Relaxed crystal structures

ZnGeTeO6 (P312), relaxed in r2SCANh:
{"group": "P312", "cell": {"a": 4.963, "c": 4.506}, "sites": [["Zn", "1a", 0, 0, 0], ["Ge", "1d", "1/3", "2/3", 0.5], ["Te", "1f", "2/3", "1/3", 0.5], ["O", "6l", 0.0042, 0.3599, 0.7296]]}

Zn8Ge8Te7SeO48 (P312), relaxed in r2SCANh:
{"group": "P312", "cell": {"a": 9.882, "c": 9.014}, "sites": [["Zn", "2g", 0, 0, 0.2508], ["Zn", "6l", 0.4994, 0.0023, 0.7489], ["Ge", "1c", "1/3", "2/3", 0], ["Ge", "1d", "1/3", "2/3", 0.5], ["Ge", "3j", 0.8335, 0.1665, 0], ["Ge", "3k", 0.8296, 0.1704, 0.5], ["Te", "1e", "2/3", "1/3", 0], ["Te", "3j", 0.1668, 0.8332, 0], ["Te", "3k", 0.1662, 0.8338, 0.5], ["Se", "1f", "2/3", "1/3", 0.5], ["O", "6l", 0.1791, 0.5016, 0.3852], ["O", "6l", 0.1796, 0.002, 0.8849], ["O", "6l", 0.1796, 0.5022, 0.8849], ["O", "6l", 0.1834, 0.0047, 0.3852], ["O", "6l", 0.3229, 0.0025, 0.1152], ["O", "6l", 0.3237, 0.003, 0.6147], ["O", "6l", 0.4976, 0.1778, 0.885], ["O", "6l", 0.5098, 0.1872, 0.3892]]}

Zn8Ge8MoTe7O48 (P312), relaxed in r2SCANh:
{"group": "P312", "cell": {"a": 9.923, "c": 9}, "sites": [["Zn", "2g", 0, 0, 0.2495], ["Zn", "6l", 0.499, 0.0014, 0.7502], ["Ge", "1c", "1/3", "2/3", 0], ["Ge", "1d", "1/3", "2/3", 0.5], ["Ge", "3j", 0.833, 0.167, 0], ["Ge", "3k", 0.8335, 0.1665, 0.5], ["Mo", "1e", "2/3", "1/3", 0], ["Te", "1f", "2/3", "1/3", 0.5], ["Te", "3j", 0.1666, 0.8334, 0], ["Te", "3k", 0.1668, 0.8332, 0.5], ["O", "6l", 0.1791, 0.0017, 0.8852], ["O", "6l", 0.18, 0.002, 0.385], ["O", "6l", 0.1798, 0.5021, 0.3851], ["O", "6l", 0.1799, 0.502, 0.885], ["O", "6l", 0.3222, 0.0022, 0.6149], ["O", "6l", 0.3241, 0.0028, 0.1137], ["O", "6l", 0.4979, 0.178, 0.3848], ["O", "6l", 0.4981, 0.1802, 0.8848]]}

HgZn7Ge8Te8O48 (P312), relaxed in r2SCANh:
{"group": "P312", "cell": {"a": 9.961, "c": 9.118}, "sites": [["Hg", "1a", 0, 0, 0], ["Zn", "1b", 0, 0, 0.5], ["Zn", "3j", 0.4997, 0.5003, 0], ["Zn", "3k", 0.5002, 0.4998, 0.5], ["Ge", "2h", "1/3", "2/3", 0.25], ["Ge", "6l", 0.3352, 0.1675, 0.2545], ["Te", "2i", "2/3", "1/3", 0.2498], ["Te", "6l", 0.1672, 0.3357, 0.2547], ["O", "6l", 0.1786, 0.0017, 0.6353], ["O", "6l", 0.1804, 0.503, 0.1384], ["O", "6l", 0.1808, 0.5036, 0.6338], ["O", "6l", 0.1919, 0.003, 0.1412], ["O", "6l", 0.3202, 0.0011, 0.8608], ["O", "6l", 0.3237, 0.0017, 0.3696], ["O", "6l", 0.4985, 0.178, 0.1377], ["O", "6l", 0.4988, 0.1789, 0.6347]]}

Zn8Ge8Te8SO47 (P1), relaxed in r2SCANh:
{"group": "P1", "cell": {"a": 9.109, "b": 9.964, "c": 9.969, "alpha": 119.93, "beta": 89.88, "gamma": 90.24}, "sites": [["Zn", "1a", 0, 0, 0], ["Zn", "1a", -0.001, -0.0018, 0.5014], ["Zn", "1a", -0.0005, 0.5002, 0.0013], ["Zn", "1a", 0.0018, 0.5385, 0.5045], ["Zn", "1a", 0.5004, -0.001, -0.0002], ["Zn", "1a", 0.5002, 0.0002, 0.5009], ["Zn", "1a", 0.5007, 0.5001, 0.0024], ["Zn", "1a", 0.5001, 0.5002, 0.5013], ["Ge", "1a", 0.2585, 0.1587, 0.3263], ["Ge", "1a", 0.2511, 0.1641, 0.8352], ["Ge", "1a", 0.253, 0.6652, 0.3337], ["Ge", "1a", 0.2517, 0.6669, 0.8365], ["Ge", "1a", 0.7419, 0.1661, 0.3335], ["Ge", "1a", 0.7487, 0.168, 0.8347], ["Ge", "1a", 0.7462, 0.6664, 0.3327], ["Ge", "1a", 0.7468, 0.6664, 0.8354], ["Te", "1a", 0.2511, 0.3314, 0.1647], ["Te", "1a", 0.2529, 0.3339, 0.6744], ["Te", "1a", 0.251, 0.8285, 0.1663], ["Te", "1a", 0.2535, 0.8335, 0.6684], ["Te", "1a", 0.7467, 0.3322, 0.1667], ["Te", "1a", 0.7425, 0.334, 0.6687], ["Te", "1a", 0.7491, 0.8338, 0.1675], ["Te", "1a", 0.7461, 0.8356, 0.6696], ["S", "1a", 0.09, 0.3181, 0.4916], ["O", "1a", 0.1413, 0.1694, 0.1689], ["O", "1a", 0.1393, -0.0049, 0.3196], ["O", "1a", 0.3677, -0.003, 0.1787], ["O", "1a", 0.3656, 0.3178, 0.3191], ["O", "1a", 0.3645, 0.1779, 0.4995], ["O", "1a", 0.1372, 0.3185, 0.9979], ["O", "1a", 0.1393, 0.1744, 0.6848], ["O", "1a", 0.1381, -0.0003, 0.8226], ["O", "1a", 0.3667, 0.0008, 0.6808], ["O", "1a", 0.367, 0.3185, 0.8249], ["O", "1a", 0.3667, 0.178, 0.9972], ["O", "1a", 0.1374, 0.8164, 0.4994], ["O", "1a", 0.1373, 0.6748, 0.181], ["O", "1a", 0.1372, 0.502, 0.3179], ["O", "1a", 0.3662, 0.5007, 0.1804], ["O", "1a", 0.3656, 0.8175, 0.3226], ["O", "1a", 0.3642, 0.6756, 0.4992], ["O", "1a", 0.1381, 0.8186, 0.9993], ["O", "1a", 0.1368, 0.6832, 0.6862], ["O", "1a", 0.1409, 0.5052, 0.8339], ["O", "1a", 0.3646, 0.5037, 0.6837], ["O", "1a", 0.3662, 0.8195, 0.8234], ["O", "1a", 0.3674, 0.6784, 1], ["O", "1a", 0.6297, 0.3212, 0.4992], ["O", "1a", 0.6303, 0.1761, 0.1785], ["O", "1a", 0.6301, -0.001, 0.319], ["O", "1a", 0.8613, 0.0036, 0.1825], ["O", "1a", 0.8566, 0.3166, 0.3196], ["O", "1a", 0.8455, 0.1693, 0.499], ["O", "1a", 0.6347, 0.3204, 0.9991], ["O", "1a", 0.63, 0.1792, 0.685], ["O", "1a", 0.634, 0.0032, 0.8239], ["O", "1a", 0.8616, 0.0026, 0.6814], ["O", "1a", 0.861, 0.3199, 0.8211], ["O", "1a", 0.8615, 0.1784, 0.9981], ["O", "1a", 0.6343, 0.8196, 0.4991], ["O", "1a", 0.6347, 0.6783, 0.181], ["O", "1a", 0.6343, 0.5023, 0.3229], ["O", "1a", 0.8619, 0.5022, 0.1822], ["O", "1a", 0.8619, 0.8202, 0.3231], ["O", "1a", 0.8609, 0.6827, 0.4991], ["O", "1a", 0.6355, 0.8196, 0.9985], ["O", "1a", 0.6338, 0.679, 0.6813], ["O", "1a", 0.6301, 0.5024, 0.8256], ["O", "1a", 0.8561, 0.5037, 0.6851], ["O", "1a", 0.8622, 0.8196, 0.8215], ["O", "1a", 0.8622, 0.6789, 0.9998]]}

Zn8SnGe7Te8O48 (P312), relaxed in r2SCANh:
{"group": "P312", "cell": {"a": 9.982, "c": 9.006}, "sites": [["Zn", "2g", 0, 0, 0.2515], ["Zn", "6l", 0.4999, 0.0033, 0.7488], ["Sn", "1c", "1/3", "2/3", 0], ["Ge", "1d", "1/3", "2/3", 0.5], ["Ge", "3j", 0.8327, 0.1673, 0], ["Ge", "3k", 0.8336, 0.1664, 0.5], ["Te", "1e", "2/3", "1/3", 0], ["Te", "1f", "2/3", "1/3", 0.5], ["Te", "3j", 0.1624, 0.8376, 0], ["Te", "3k", 0.1668, 0.8332, 0.5], ["O", "6l", 0.1691, 0.487, 0.8803], ["O", "6l", 0.1783, 0.0054, 0.8849], ["O", "6l", 0.18, 0.0016, 0.3855], ["O", "6l", 0.18, 0.5023, 0.3855], ["O", "6l", 0.3212, 0.0032, 0.1144], ["O", "6l", 0.3219, 0.0027, 0.614], ["O", "6l", 0.4981, 0.1784, 0.3854], ["O", "6l", 0.4986, 0.1789, 0.8851]]}

Zn8HfGe7Te8O48 (P312), relaxed in r2SCANh:
{"group": "P312", "cell": {"a": 9.995, "c": 9.005}, "sites": [["Zn", "2g", 0, 0, 0.2522], ["Zn", "6l", 0.4989, 0.0035, 0.7486], ["Hf", "1c", "1/3", "2/3", 0], ["Ge", "1d", "1/3", "2/3", 0.5], ["Ge", "3j", 0.8326, 0.1674, 0], ["Ge", "3k", 0.8336, 0.1664, 0.5], ["Te", "1e", "2/3", "1/3", 0], ["Te", "1f", "2/3", "1/3", 0.5], ["Te", "3j", 0.1613, 0.8387, 0], ["Te", "3k", 0.1669, 0.8331, 0.5], ["O", "6l", 0.1683, 0.4839, 0.8796], ["O", "6l", 0.1777, 0.0064, 0.8847], ["O", "6l", 0.1801, 0.0015, 0.3856], ["O", "6l", 0.18, 0.5023, 0.3855], ["O", "6l", 0.3214, 0.0034, 0.1139], ["O", "6l", 0.3218, 0.0028, 0.6139], ["O", "6l", 0.4982, 0.1784, 0.3854], ["O", "6l", 0.4987, 0.1791, 0.8851]]}

CaZn7Ge8Te8O48 (P312), relaxed in r2SCANh:
{"group": "P312", "cell": {"a": 9.95, "c": 9.135}, "sites": [["Ca", "1a", 0, 0, 0], ["Zn", "1b", 0, 0, 0.5], ["Zn", "3j", 0.4997, 0.5003, 0], ["Zn", "3k", 0.5003, 0.4997, 0.5], ["Ge", "2h", "1/3", "2/3", 0.2497], ["Ge", "6l", 0.3348, 0.1671, 0.2548], ["Te", "2i", "2/3", "1/3", 0.2494], ["Te", "6l", 0.167, 0.3355, 0.2551], ["O", "6l", 0.1794, 0.0017, 0.634], ["O", "6l", 0.1802, 0.5025, 0.1383], ["O", "6l", 0.1807, 0.5038, 0.6342], ["O", "6l", 0.1889, 0.0027, 0.143], ["O", "6l", 0.3193, 0.0012, 0.861], ["O", "6l", 0.3242, 0.0017, 0.3696], ["O", "6l", 0.4981, 0.1776, 0.1376], ["O", "6l", 0.4989, 0.179, 0.635]]}

Zn8Ge7SiTe8O48 (P312), relaxed in r2SCANh:
{"group": "P312", "cell": {"a": 9.895, "c": 9.012}, "sites": [["Zn", "2g", 0, 0, 0.2508], ["Zn", "6l", 0.0021, 0.5008, 0.7491], ["Ge", "1c", "1/3", "2/3", 0], ["Ge", "3j", 0.8331, 0.1669, 0], ["Ge", "3k", 0.8337, 0.1663, 0.5], ["Si", "1d", "1/3", "2/3", 0.5], ["Te", "1e", "2/3", "1/3", 0], ["Te", "1f", "2/3", "1/3", 0.5], ["Te", "3j", 0.1666, 0.8334, 0], ["Te", "3k", 0.169, 0.831, 0.5], ["O", "6l", 0.1799, 0.0024, 0.885], ["O", "6l", 0.1801, 0.5021, 0.8849], ["O", "6l", 0.1808, 0.0004, 0.3853], ["O", "6l", 0.1871, 0.5112, 0.389], ["O", "6l", 0.3224, 0.0018, 0.1152], ["O", "6l", 0.3228, 0.0015, 0.6149], ["O", "6l", 0.4975, 0.1772, 0.3852], ["O", "6l", 0.4978, 0.1775, 0.885]]}

Zn8Ge8WTe7O48 (P312), relaxed in r2SCANh:
{"group": "P312", "cell": {"a": 9.926, "c": 9.003}, "sites": [["Zn", "2g", 0, 0, 0.2498], ["Zn", "6l", 0.4987, 0.0011, 0.75], ["Ge", "1c", "1/3", "2/3", 0], ["Ge", "1d", "1/3", "2/3", 0.5], ["Ge", "3j", 0.8334, 0.1666, 0], ["Ge", "3k", 0.8334, 0.1666, 0.5], ["W", "1e", "2/3", "1/3", 0], ["Te", "1f", "2/3", "1/3", 0.5], ["Te", "3j", 0.1666, 0.8334, 0], ["Te", "3k", 0.1668, 0.8332, 0.5], ["O", "6l", 0.179, 0.0016, 0.8852], ["O", "6l", 0.18, 0.002, 0.3851], ["O", "6l", 0.1798, 0.5021, 0.3851], ["O", "6l", 0.18, 0.502, 0.885], ["O", "6l", 0.3221, 0.0022, 0.6148], ["O", "6l", 0.3237, 0.0027, 0.1137], ["O", "6l", 0.4979, 0.178, 0.3849], ["O", "6l", 0.4978, 0.1798, 0.8847]]}

Zn8Ge8Te8SO47 (P1), relaxed in PBE0:
{"group": "P1", "cell": {"a": 9.188, "b": 9.982, "c": 9.99, "alpha": 119.93, "beta": 89.97, "gamma": 90.1}, "sites": [["Zn", "1a", 0, 0, 0], ["Zn", "1a", -0.0019, -0.0026, 0.5016], ["Zn", "1a", -0.0006, 0.5, 0.0011], ["Zn", "1a", 0.005, 0.5398, 0.5037], ["Zn", "1a", 0.5006, -0.0014, 0], ["Zn", "1a", 0.5, 0.0001, 0.501], ["Zn", "1a", 0.5006, 0.4992, 0.0018], ["Zn", "1a", 0.5005, 0.4995, 0.5013], ["Ge", "1a", 0.2573, 0.1586, 0.3262], ["Ge", "1a", 0.2509, 0.1639, 0.835], ["Ge", "1a", 0.2534, 0.6651, 0.3335], ["Ge", "1a", 0.2515, 0.6666, 0.8365], ["Ge", "1a", 0.7416, 0.1652, 0.3336], ["Ge", "1a", 0.7482, 0.1669, 0.8346], ["Ge", "1a", 0.7461, 0.6652, 0.3326], ["Ge", "1a", 0.7465, 0.6653, 0.8355], ["Te", "1a", 0.251, 0.3311, 0.1645], ["Te", "1a", 0.2515, 0.3337, 0.674], ["Te", "1a", 0.2509, 0.8284, 0.1662], ["Te", "1a", 0.2537, 0.8334, 0.6684], ["Te", "1a", 0.7463, 0.331, 0.1667], ["Te", "1a", 0.742, 0.3331, 0.6688], ["Te", "1a", 0.7486, 0.8329, 0.1677], ["Te", "1a", 0.7461, 0.8343, 0.6695], ["S", "1a", 0.0888, 0.3173, 0.4916], ["O", "1a", 0.1416, 0.1702, 0.169], ["O", "1a", 0.1397, -0.0053, 0.3187], ["O", "1a", 0.3662, -0.0034, 0.179], ["O", "1a", 0.3637, 0.3172, 0.3188], ["O", "1a", 0.3623, 0.1785, 0.4997], ["O", "1a", 0.1378, 0.3183, 0.9981], ["O", "1a", 0.1395, 0.1747, 0.685], ["O", "1a", 0.1391, -0.0006, 0.8218], ["O", "1a", 0.3658, 0.0002, 0.6809], ["O", "1a", 0.3654, 0.3176, 0.8237], ["O", "1a", 0.3655, 0.1781, 0.9973], ["O", "1a", 0.1384, 0.816, 0.4995], ["O", "1a", 0.1383, 0.6754, 0.1812], ["O", "1a", 0.1383, 0.5019, 0.3172], ["O", "1a", 0.3653, 0.4999, 0.1805], ["O", "1a", 0.3646, 0.817, 0.322], ["O", "1a", 0.3634, 0.6758, 0.4994], ["O", "1a", 0.1388, 0.8181, 0.9993], ["O", "1a", 0.1378, 0.6838, 0.6861], ["O", "1a", 0.1412, 0.505, 0.8335], ["O", "1a", 0.3625, 0.5026, 0.6835], ["O", "1a", 0.3653, 0.8187, 0.8227], ["O", "1a", 0.3662, 0.6785, 1.0002], ["O", "1a", 0.63, 0.3201, 0.4996], ["O", "1a", 0.6305, 0.1759, 0.1787], ["O", "1a", 0.6307, -0.0019, 0.3187], ["O", "1a", 0.8596, 0.002, 0.1828], ["O", "1a", 0.8552, 0.3144, 0.3187], ["O", "1a", 0.8448, 0.1694, 0.4994], ["O", "1a", 0.6351, 0.3192, 0.9994], ["O", "1a", 0.6304, 0.1788, 0.685], ["O", "1a", 0.6347, 0.0019, 0.8231], ["O", "1a", 0.8603, 0.001, 0.6816], ["O", "1a", 0.8592, 0.3183, 0.8207], ["O", "1a", 0.8602, 0.1776, 0.9983], ["O", "1a", 0.6352, 0.8183, 0.4994], ["O", "1a", 0.6353, 0.678, 0.1813], ["O", "1a", 0.6348, 0.5011, 0.3223], ["O", "1a", 0.8606, 0.5005, 0.1826], ["O", "1a", 0.8606, 0.8187, 0.3226], ["O", "1a", 0.8601, 0.6817, 0.4994], ["O", "1a", 0.6361, 0.8184, 0.9988], ["O", "1a", 0.6345, 0.6787, 0.6816], ["O", "1a", 0.6302, 0.5013, 0.825], ["O", "1a", 0.8546, 0.502, 0.686], ["O", "1a", 0.861, 0.818, 0.821], ["O", "1a", 0.8609, 0.6783, 1.0003]]}

HgZn7Ge8Te8O48 (P312), relaxed in PBE0:
{"group": "P312", "cell": {"a": 9.978, "c": 9.2}, "sites": [["Hg", "1a", 0, 0, 0], ["Zn", "1b", 0, 0, 0.5], ["Zn", "3j", 0.4998, 0.5002, 0], ["Zn", "3k", 0.5002, 0.4998, 0.5], ["Ge", "2h", "1/3", "2/3", 0.2503], ["Ge", "6l", 0.3351, 0.1674, 0.2544], ["Te", "2i", "2/3", "1/3", 0.2499], ["Te", "6l", 0.1673, 0.3356, 0.2546], ["O", "6l", 0.1791, 0.0014, 0.636], ["O", "6l", 0.1808, 0.5027, 0.1394], ["O", "6l", 0.181, 0.5032, 0.6347], ["O", "6l", 0.1913, 0.0027, 0.1422], ["O", "6l", 0.3197, 0.0009, 0.8598], ["O", "6l", 0.3231, 0.0013, 0.3684], ["O", "6l", 0.4988, 0.1785, 0.1387], ["O", "6l", 0.499, 0.1796, 0.6356]]}
